Relaxed surfaces of Ag3Si3Ge2P6 (I-43m)

Miller indices refer to the conventional cell with roughly a = 10.1 Å. A slab's termination, or an adsorbate's site, needn't be the most stable one. Unless it was free, the lattice is the bulk crystal's, which may come from another functional.

A (110) slab (12 Ag, 8 Ge, 24 P and 12 Si atoms), relaxed in r2SCAN+rVV10 with the first 21 atoms held:
56
Lattice="8.8125 0 0 -2.9375 8.3085 0 0 0 27.3676" pbc="T T F"
Ge 4.167 5.894 11.383
P 0.779 1.102 12.539
Si 7.344 1.039 12.597
Si -1.469 7.27 12.597
P 6.612 3.164 12.68
P 0.779 7.289 12.68
Ag 4.1 3.333 12.972
Ag 1.775 4.976 12.972
Ge 4.167 0.675 14.395
Ag 1.775 2.511 14.395
Ge -0.752 4.154 14.395
Ag 4.1 5.798 14.395
P 6.612 6.135 14.395
P 3.58 8.279 14.395
Ag 4.1 3.333 15.819
Ag 1.775 4.976 15.819
P 6.612 3.164 16.111
P 0.779 7.289 16.111
Si 7.344 1.039 16.194
Si -1.469 7.27 16.194
P 0.779 1.102 16.252
P 3.97 2.044 6.991
P 0.604 4.424 6.991
Ge 5.393 0.175 7.422
Ge -1.633 5.143 7.422
Ag 1.484 2.099 7.533
Ag 4.822 6.819 7.596
Ag 7.788 1.054 8.729
Ag -1.602 7.694 8.729
Si 4.393 3.057 8.89
P 6.64 3.264 8.886
Si 1.417 5.161 8.89
P 0.864 7.349 8.886
P 3.663 5.181 9.052
Ge 1.259 1.781 10.262
Si 4.401 0.017 10.805
P 3.596 2.114 10.812
P 0.794 4.095 10.812
Si -1.451 4.155 10.805
P 6.535 6.249 10.779
P 3.713 8.244 10.779
Ge 4.118 5.824 17.506
P 3.626 2.087 17.972
P 0.759 4.114 17.972
P 6.481 6.213 17.983
P 3.697 8.181 17.983
Si 7.301 4.124 18.058
Si 1.454 8.258 18.058
Ge 1.287 1.82 18.513
Si 4.585 3.285 19.569
Si 1.568 5.418 19.569
Ag 7.822 1.2 19.654
Ag -1.476 7.775 19.654
P 3.724 5.267 19.981
P 6.716 3.36 20.072
P 0.929 7.452 20.072

A (110) slab (12 Ag, 8 Ge, 24 P and 12 Si atoms), relaxed in r2SCAN+rVV10:
56
Lattice="8.8125 0 0 -2.9375 8.3085 0 0 0 28.8421" pbc="T T F"
P 6.121 0.02 7.451
P 2.627 1.886 7.93
P 0.099 6.492 7.98
Si 4.008 0.117 8.495
Ge 4.333 6.522 8.602
Si 7.324 1.37 8.834
P 6.638 3.442 8.831
Si -1.875 7.069 8.901
P 0.888 1.025 9.018
Ag 4.052 3.587 9.307
Ag 1.523 5.16 9.589
Ge -0.806 4.091 10.645
P 6.804 0.114 10.703
Ge 4.473 0.763 10.834
Ag 1.731 2.615 10.805
P -2.115 6.079 10.92
Ag 4.174 5.801 11.126
Ag 4.269 3.079 12.166
Ag 1.91 4.925 12.382
P 1.011 7.275 12.449
Si 7.599 0.998 12.613
P 6.82 3.103 12.569
Si -1.229 7.236 12.597
P 1.028 1.072 12.716
Ge 4.426 5.831 13.818
P 3.821 2.029 14.422
P -2.054 6.183 14.42
P 3.929 8.138 14.378
Si 1.683 8.228 14.391
P 0.992 3.983 14.465
Si -1.255 4.074 14.451
Ge 1.488 1.677 15.024
P 3.965 5.226 16.126
Si 4.646 3.082 16.245
Si 1.724 5.152 16.229
P 0.945 7.257 16.273
P 6.886 3.12 16.393
Ag 7.785 0.771 16.46
Ag -1.606 7.233 16.676
Ag 1.237 1.646 17.716
P 3.76 1.925 17.922
Ge -1.402 4.917 18.008
Ag 4.669 6.769 18.037
P 0.929 4.268 18.139
Ge 2.131 8.245 18.198
Ag 7.398 1.005 19.253
Ag -1.823 7.741 19.536
P 3.826 5.179 19.824
Si 4 2.915 19.941
Si 1.449 5.524 20.008
P 0.763 7.596 20.011
Ge 1.396 2.368 20.24
Si 6.946 4.271 20.347
P 5.974 2.338 20.862
P 5.565 6.04 20.912
P 0.246 4.174 21.391

A (211) slab (18 Ag, 12 Ge, 36 P and 18 Si atoms), relaxed in r2SCAN+rVV10 with the first 33 atoms held:
84
Lattice="8.8125 0 0 0 14.3908 0 0 0 27.7303" pbc="T T F"
Ge 4.167 4.183 11.45
Ge 4.167 10.208 11.45
P 6.612 7.195 11.691
P 6.517 3.572 11.803
P 6.517 10.819 11.803
Ag 4.713 0 12.222
Si 7.344 5.397 12.827
P 0.779 5.48 12.845
P 0.779 8.911 12.845
Si 7.344 8.994 12.827
P 0.737 1.715 12.875
P 0.737 12.676 12.875
Ag 7.037 1.423 13.043
Ag 7.037 12.968 13.043
P 3.717 3.572 13.783
P 3.58 7.195 13.835
P 3.717 10.819 13.783
Ge 2.185 0 13.865
Si 1.469 3.598 13.865
Si 1.469 10.793 13.865
Ge 1.23 7.195 14.541
Ag 4.713 1.423 14.687
Ag 4.713 12.968 14.687
Si 4.406 5.397 14.904
Si 4.406 8.994 14.904
P 6.654 5.339 14.967
P 6.654 9.052 14.967
Ag 7.037 0 15.509
Ge 7.105 3.013 15.605
Ge 7.105 11.378 15.605
P 0.737 0 15.846
P 0.642 3.623 15.957
P 0.642 10.767 15.957
P 3.963 0 7.313
P 3.724 3.637 7.544
P 3.724 10.754 7.544
Ag 1.572 0 7.638
Ge 1.65 2.621 7.602
Ge 1.65 11.77 7.602
P 6.808 5.468 8.472
P 6.808 8.923 8.472
P 6.717 1.741 8.644
Si 4.465 1.803 8.57
Si 4.465 12.588 8.57
P 6.717 12.65 8.644
Ag 4.341 5.55 9.084
Ag 4.341 8.841 9.084
P 0.784 3.646 9.631
Ge 7.945 7.195 9.646
P 0.784 10.745 9.631
Si 7.321 3.66 9.662
Si 7.321 10.731 9.662
P 0.585 0 9.839
Ge 7.032 0 10.3
Ag 1.759 5.801 10.469
Ag 1.759 8.59 10.469
Si 1.509 1.84 10.77
P 3.756 1.855 10.772
P 3.756 12.535 10.772
Si 1.509 12.551 10.77
Ag 4.103 7.195 11.371
Ag 7.875 7.195 16.032
Si 1.487 1.816 17.003
P 3.735 1.771 16.991
Ag 1.29 5.793 17.031
Ag 1.29 8.598 17.031
Si 1.487 12.575 17.003
P 3.735 12.62 16.991
P 3.77 5.426 17.083
P 3.77 8.964 17.083
P 6.507 3.582 17.958
P 6.507 10.809 17.958
P 6.499 0 18.184
Si 4.261 3.552 18.349
Ag 7.415 5.834 18.33
Ge 4.915 7.195 18.261
Ag 7.415 8.557 18.33
Si 4.261 10.839 18.349
Ge 4.025 0 18.643
Si 7.625 1.837 18.628
Si 7.625 12.553 18.628
P 0.875 2.265 19.15
P 0.875 12.126 19.15
Ag 1.496 0 19.668

A (100) slab (18 Ag, 12 Ge, 36 P and 18 Si atoms), relaxed in r2SCAN+rVV10 with the first 37 atoms held:
84
Lattice="10.1758 0 0 0 10.1758 0 0 0 29.0003" pbc="T T F"
P 3.775 1.349 11.588
P 8.863 1.313 11.624
P 1.349 3.775 11.588
P 8.827 6.401 11.588
P 6.401 8.827 11.588
P 1.313 8.863 11.624
Ag 5.088 5.088 12.288
Ge 7.218 2.958 12.406
Ge 2.958 7.218 12.406
Si 5.088 0 12.819
Si 0 5.088 12.819
Ge 2.13 2.13 13.233
Ge 8.045 8.045 13.233
Ag 0 0 13.35
P 3.775 3.775 14.014
P 6.401 6.401 14.014
P 6.437 1.313 14.05
P 8.863 3.739 14.05
P 1.313 6.437 14.05
P 3.739 8.863 14.05
Ag 2.013 0 15.363
Ag 8.163 0 15.363
Ag 0 2.013 15.363
Si 5.088 2.544 15.363
Si 2.544 5.088 15.363
Si 7.632 5.088 15.363
Si 5.088 7.632 15.363
Ag 0 8.163 15.363
P 3.739 1.313 16.676
P 1.313 3.739 16.676
P 6.401 3.775 16.712
P 3.775 6.401 16.712
P 8.863 6.437 16.676
P 6.437 8.863 16.676
Ag 0 0 17.376
Ge 8.045 2.13 17.493
Ge 2.13 8.045 17.493
Ge 8.203 1.85 7.359
Ge 1.816 8.359 7.44
Si 4.734 0.358 7.522
Ag 10.148 0.079 7.757
Ge 7.329 7.02 7.959
Ge 3.609 2.466 8.14
Si 9.328 5.668 8.146
Ag 4.846 4.815 8.569
P 6.4 1.294 8.838
P 1.201 6.418 8.809
P 3.745 8.882 8.819
P 1.526 1.483 8.937
P 8.767 3.635 8.875
P 8.727 8.748 8.943
Ag 7.139 5.177 10.142
Ag 5.112 7.16 10.14
Si 7.565 0.019 10.242
Si 0.013 2.582 10.239
Si 2.581 10.138 10.244
Si 0.006 7.633 10.272
Ag 2.914 5.315 10.433
Ag 5.337 2.932 10.478
Si 5.088 0 17.978
Si -0.001 5.088 17.978
Ge 2.981 2.981 18.236
Ge 7.192 7.192 18.236
Ag 5.088 5.088 18.373
P 1.352 1.352 18.819
P 8.823 8.823 18.817
P 6.452 1.296 19.257
P 8.879 3.724 19.258
P 1.296 6.453 19.256
P 3.723 8.88 19.257
Ag 5.021 3.086 20.32
Ag 3.085 5.021 20.319
Ag 7.09 5.156 20.32
Ag 5.154 7.091 20.32
Si 2.414 0.208 20.384
Si 0.208 2.414 20.384
Si 9.967 7.762 20.383
Si 7.761 9.966 20.383
P 9.371 0.803 21.693
P 3.326 1.805 21.738
P 1.805 3.325 21.738
P 8.371 6.85 21.738
P 6.85 8.369 21.738
P 0.803 9.371 21.693

A (111) slab (24 Ag, 16 Ge, 48 P and 24 Si atoms), relaxed in r2SCAN+rVV10 with the first 56 atoms held:
112
Lattice="14.3908 0 0 7.1954 12.4628 0 0 0 24.7553" pbc="T T F"
P 10.819 6.246 10.138
P 17.963 6.246 10.138
P 14.391 12.433 10.138
P 5.48 3.164 10.232
P 8.911 3.164 10.232
P 7.195 6.135 10.232
P 12.676 3.134 10.274
P 16.106 3.134 10.274
P 9.052 9.41 10.274
P 19.729 9.41 10.274
P 10.767 12.381 10.274
P 18.014 12.381 10.274
Ge 14.391 4.83 10.725
Ag 12.968 7.487 10.657
Ag 15.814 7.487 10.657
Ge 11.378 10.048 10.725
Ag 14.391 9.952 10.657
Ge 17.404 10.048 10.725
Si 5.397 1.039 10.964
Si 8.994 1.039 10.964
Si 3.598 4.154 10.964
Si 10.793 4.154 10.964
Si 5.397 7.27 10.964
Si 8.994 7.27 10.964
Ag 1.423 0.822 11.271
Ag 12.968 0.822 11.271
Ag 7.195 10.819 11.271
Ge 7.195 4.154 11.68
P 14.391 4.125 13.075
P 10.767 10.4 13.075
P 18.014 10.4 13.075
P 5.339 1.102 13.212
P 9.052 1.102 13.212
P 3.623 4.072 13.212
P 10.767 4.072 13.212
P 5.48 7.289 13.212
P 8.911 7.289 13.212
P 12.676 7.318 13.17
P 16.106 7.318 13.17
P 14.391 10.289 13.17
Ag 14.391 1.643 13.595
Ag 8.619 11.641 13.595
Ag 20.163 11.641 13.595
Ge 3.013 1.739 13.663
Ge 11.378 1.739 13.663
Ge 7.195 8.984 13.663
Si 12.592 5.193 13.901
Si 16.19 5.193 13.901
Si 10.793 8.309 13.901
Si 17.988 8.309 13.901
Si 12.592 11.424 13.901
Si 16.19 11.424 13.901
Ag 7.195 2.511 14.208
Ag 5.772 4.976 14.208
Ag 8.619 4.976 14.208
Ge 14.391 8.309 14.618
P 3.643 2.103 7.137
P 10.748 2.103 7.137
P 12.537 5.242 7.143
P 16.244 5.242 7.143
P 10.809 8.237 7.143
P 17.973 8.237 7.143
P 7.195 8.257 7.137
P 12.662 11.447 7.143
P 16.12 11.447 7.143
P 14.391 2.19 7.17
P 9.092 11.368 7.17
P 19.69 11.368 7.17
Ag 5.735 3.311 7.744
Ag 8.656 3.311 7.744
Ag 7.195 5.84 7.744
Ge 0 0 7.83
Ge 7.195 0.517 7.777
Ge 4.045 5.973 7.777
Ge 10.345 5.973 7.777
Si 3.695 0.046 7.995
Si 10.696 0.046 7.995
Si 1.887 3.177 7.995
Si 12.504 3.177 7.995
Si 5.387 9.24 7.995
Si 9.003 9.24 7.995
Ag 14.391 6.571 8.325
Ag 12.886 9.177 8.325
Ag 15.895 9.177 8.325
P 3.563 2.057 15.997
P 10.827 2.057 15.997
P 7.195 8.348 15.997
P 14.391 2.059 16.152
P 12.394 5.182 16.171
P 16.387 5.182 16.171
P 10.684 8.143 16.171
P 18.097 8.143 16.171
P 8.979 11.433 16.152
P 19.803 11.433 16.152
P 12.681 11.601 16.171
P 16.101 11.601 16.171
Ag 5.724 3.305 16.416
Ag 8.666 3.305 16.416
Ag 7.195 5.853 16.416
Ge 7.195 0.796 16.602
Ge 4.287 5.834 16.602
Ge 10.104 5.834 16.602
Ag 14.391 6.584 16.602
Ag 12.897 9.171 16.602
Ag 15.884 9.171 16.602
Si 3.565 0.048 16.979
Si 10.826 0.048 16.979
Si 1.824 3.064 16.979
Si 12.567 3.064 16.979
Si 5.454 9.351 16.979
Si 8.937 9.351 16.979
Ge 0 0 17.577

A (321) slab (24 Ag, 16 Ge, 48 P and 24 Si atoms), relaxed in r2SCAN+rVV10 with the first 50 atoms held:
112
Lattice="8.8125 0 0 -2.9375 21.9823 0 0 0 27.4901" pbc="T T F"
Ag 1.775 4.728 11.563
P 0.779 9.804 11.62
Si 7.344 9.814 11.705
P 6.654 15.223 11.708
Si 4.406 15.309 11.705
Ag 1.775 7.523 12.101
Ag 1.775 20.723 12.131
Ge 4.167 2.993 12.164
P 6.517 2.327 12.395
P 0.642 13.352 12.356
P -2.2 18.915 12.448
Ag 4.1 5.97 12.639
Ag 4.1 19.17 12.669
P 6.612 5.906 12.97
Ge -1.708 13.219 13.049
P 0.779 16.92 12.99
P 0.737 0.301 13.097
P 3.717 11.315 13.116
Si 1.469 11.384 13.065
Si -1.469 16.879 13.065
Ag 4.1 21.965 13.207
Ge 4.167 8.91 13.303
Si 7.344 3.925 13.745
Si 1.469 14.917 13.745
Ge -0.752 20.412 13.745
P 0.779 4.004 13.779
P 6.517 9.443 13.764
P 3.717 14.962 13.818
P 3.717 1.953 14.34
Ag 1.775 18.859 14.283
Si 1.469 1.963 14.425
P 0.779 7.373 14.427
Si 7.344 7.458 14.425
Ag 1.775 21.654 14.821
Ag 4.713 12.872 14.851
Ge 4.167 17.125 14.884
P 3.58 5.501 15.076
P 6.517 16.459 15.115
P 0.737 11.064 15.168
Ag 7.037 11.319 15.389
Ag 4.1 20.102 15.359
P 3.717 9.069 15.709
P -2.2 20.038 15.69
Si 4.406 3.533 15.785
P 6.654 3.464 15.836
Ge 1.23 5.368 15.768
Si 1.469 9.028 15.785
P 0.737 14.433 15.816
Ag -1.775 14.114 15.927
Ge 7.105 1.06 16.022
P 1.1 21.75 7.311
Ag -1.268 21.8 7.698
Ge 1.568 2.4 8.038
P 3.767 19.696 8.127
P 3.69 3.322 8.21
P -2.105 17.844 8.646
Si 1.646 20.069 8.578
P 6.707 1.283 8.883
Si 4.46 1.376 8.899
Si 4.598 17.978 9.205
P 6.846 4.899 9.505
P 3.664 10.269 9.588
Ag -1.004 15.886 9.67
P -2.363 21.243 9.744
Ge 1.559 11.24 9.773
Ag 4.376 4.817 10.109
P 3.912 13.836 10.111
P 6.8 8.259 10.212
Ag 1.473 13.97 10.154
Ge 4.062 21.259 10.212
P 0.78 2.851 10.289
Si 7.329 2.895 10.322
Si -1.524 19.227 10.307
P 0.755 19.155 10.382
Ge 1.275 16.753 10.607
Ag 4.323 8.089 10.731
P 3.748 0.868 11.038
Ge -0.835 6.341 11
Si 4.436 11.813 10.979
P 3.592 17.307 11.04
Si 1.493 0.858 11.054
P 6.695 11.874 11.06
P 0.643 1.579 16.478
Si 4.37 7.069 16.545
P 6.617 7.234 16.528
Si -1.458 18.035 16.477
P 0.79 18.066 16.467
Ge 1.996 12.5 16.663
Ag 4.712 11.041 16.865
P 3.532 16.066 17.097
P 0.803 21.535 17.136
Si -1.442 21.592 17.172
Ag 7.774 5.247 17.336
Ge 7.247 9.434 17.294
Ag 4.485 13.803 17.312
Si 1.278 16.028 17.41
Ag 1.298 3.637 17.818
P 3.768 3.15 17.935
P 0.68 8.961 17.866
Si 4.653 17.678 18.032
P 3.55 19.578 17.976
Ag 1.443 6.571 18.169
P 6.516 1.13 18.442
Ge 1.085 19.488 18.425
P -2.095 17.162 18.479
P 3.906 6.739 18.675
Si 4.266 1.048 18.805
Ge 5.292 4.851 18.757
Si 4.698 21.279 18.763
Ag 7.459 3.266 19.117
Ag -1.442 19.273 19.431
P -2.053 21.599 19.362

A (332) slab (30 Ag, 20 Ge, 60 P and 30 Si atoms), relaxed in r2SCAN+rVV10 with the first 55 atoms held:
140
Lattice="14.3908 0 0 0 16.8747 0 0 0 25.5543" pbc="T T F"
P 0 14.912 10.878
Si 3.598 2.301 10.964
Si 10.793 2.301 10.964
P 3.623 14.884 11.022
P 10.767 14.884 11.022
P 5.339 11.959 11.539
P 9.052 11.959 11.539
Si 1.799 16.108 11.506
Si 12.592 16.108 11.506
Ge 0 2.426 11.669
Ag 0 12.559 11.822
Ag 5.772 15.947 11.846
Ag 8.619 15.947 11.846
Ge 3.013 12.665 11.872
Ge 11.378 12.665 11.872
P 3.572 8.819 11.955
P 10.819 8.819 11.955
P 7.195 8.726 12.068
Ag 1.423 10.132 12.251
Ag 12.968 10.132 12.251
Ag 7.195 13.52 12.275
P 1.715 5.779 12.631
P 5.48 5.801 12.585
P 8.911 5.801 12.585
P 12.676 5.779 12.631
Si 5.397 9.971 12.591
Si 8.994 9.971 12.591
Ge 0 7.527 12.78
P 7.195 2.639 13.048
Si 3.598 6.903 13.133
Si 10.793 6.903 13.133
P 3.572 2.612 13.191
P 10.819 2.612 13.191
Si 5.397 3.835 13.676
Si 8.994 3.835 13.676
P 1.857 16.561 13.708
P 12.534 16.561 13.708
Ge 7.195 7.028 13.839
Ag 7.195 0.287 13.991
Ge 4.183 0.393 14.042
Ge 10.208 0.393 14.042
Ag 1.423 3.675 14.015
Ag 12.968 3.675 14.015
P 3.623 13.422 14.125
P 10.767 13.422 14.125
P 0 13.328 14.237
Ag 0 1.248 14.444
Ag 5.772 14.734 14.42
Ag 8.619 14.734 14.42
P 1.715 10.403 14.755
P 5.48 10.381 14.801
P 8.911 10.381 14.801
P 12.676 10.403 14.755
Si 1.799 14.574 14.76
Si 12.592 14.574 14.76
P 5.175 2.623 7.087
P 9.216 2.623 7.087
P 3.606 16.309 7.435
P 10.785 16.309 7.435
P 7.195 16.493 7.562
Ge 2.933 2.792 7.767
Ge 11.458 2.792 7.767
Ag 0 2.914 7.896
Ag 1.456 0.463 8.065
Ag 12.935 0.463 8.065
P 1.718 13.334 8.101
P 5.295 13.269 8.137
P 9.095 13.269 8.137
P 12.673 13.334 8.101
Si 5.281 0.697 8.177
Si 9.11 0.697 8.177
Ag 7.195 3.761 8.159
Ge 0 14.949 8.487
Ge 7.195 14.462 8.628
P 3.583 10.21 8.662
P 7.195 10.238 8.651
P 10.808 10.21 8.662
Si 3.495 14.519 8.761
Si 10.895 14.519 8.761
P 1.86 7.287 9.125
P 12.53 7.287 9.125
Si 5.388 11.34 9.338
Si 9.003 11.34 9.338
P 3.555 4.18 9.695
P 10.836 4.18 9.695
Ag 7.195 7.983 9.651
Ge 4.055 8.103 9.671
Ge 10.336 8.103 9.671
Ag 1.484 11.335 9.664
Ag 12.906 11.335 9.664
P 0 4.198 10.002
Ag 5.684 5.583 10.02
Ag 8.706 5.583 10.02
Ag 0 8.785 10.113
P 5.456 1.126 10.428
P 8.935 1.126 10.428
Si 1.816 5.466 10.382
Si 12.575 5.466 10.382
P 1.696 1.221 10.475
P 12.695 1.221 10.475
Ge 7.195 2.841 10.606
Ge 7.195 12.103 14.97
P 0 7.341 15.234
P 3.467 7.156 15.404
P 10.924 7.156 15.404
Si 3.594 11.514 15.358
Si 10.796 11.514 15.358
Ag 5.719 8.116 15.742
Ag 8.672 8.116 15.742
P 5.179 4.249 15.906
P 9.212 4.249 15.906
Ge 0 11.617 15.912
Ag 0 4.95 16.033
Si 1.743 8.509 16.044
Si 12.648 8.509 16.044
Ag 7.195 5.661 16.104
Ge 2.872 4.955 16.175
Ge 11.519 4.955 16.175
P 3.606 1.105 16.282
P 10.785 1.105 16.282
P 7.195 1.205 16.472
Ag 1.463 2.436 16.488
Ag 12.928 2.436 16.488
P 1.716 15.2 16.949
P 12.675 15.2 16.949
Ge 0 0.005 17.023
Si 5.333 2.296 17.018
Si 9.057 2.296 17.018
P 5.411 15.154 16.992
P 8.98 15.154 16.992
P 7.195 11.808 17.453
Si 5.359 13.042 17.462
Si 9.032 13.042 17.462
P 3.658 11.674 17.588
P 10.733 11.674 17.588
Ag 1.498 12.869 17.664
Ag 12.893 12.869 17.664
Si 3.564 16.281 17.778
Si 10.827 16.281 17.778
Ge 7.195 16.312 18.231
